Relaxed crystal structures

AlSb(BO3)2 (C2), relaxed in HSE06:
{"group": "C2", "cell": {"a": 7.351, "b": 5.645, "c": 6.841, "beta": 106.37}, "sites": [["Sb", "2a", 0, 0, 0], ["Al", "2b", 0, 0.781, 0.5], ["B", "4c", 0.2459, 0.6158, 0.2792], ["O", "4c", 0.1042, 0.9616, 0.7167], ["O", "4c", 0.1652, 0.6073, 0.4312], ["O", "4c", 0.1952, 0.7606, 0.1119]]}

GaSb(BO3)2 (C2), relaxed in HSE06:
{"group": "C2", "cell": {"a": 7.418, "b": 5.669, "c": 6.892, "beta": 106.75}, "sites": [["Sb", "2a", 0, 0, 0], ["Ga", "2b", 0, 0.7713, 0.5], ["B", "4c", 0.245, 0.6104, 0.2779], ["O", "4c", 0.1066, 0.9592, 0.7259], ["O", "4c", 0.1703, 0.5861, 0.4319], ["O", "4c", 0.1927, 0.7629, 0.1178]]}

BiIn(BO3)2 (C2), relaxed in HSE06:
{"group": "C2", "cell": {"a": 6.838, "b": 6.187, "c": 7.726, "beta": 106.01}, "sites": [["Bi", "2a", 0, 0, 0], ["In", "2b", 0, 0.8195, 0.5], ["B", "4c", 0.2552, 0.6246, 0.2663], ["O", "4c", 0.1222, 0.9501, 0.7525], ["O", "4c", 0.2086, 0.6309, 0.4249], ["O", "4c", 0.211, 0.7631, 0.1231]]}
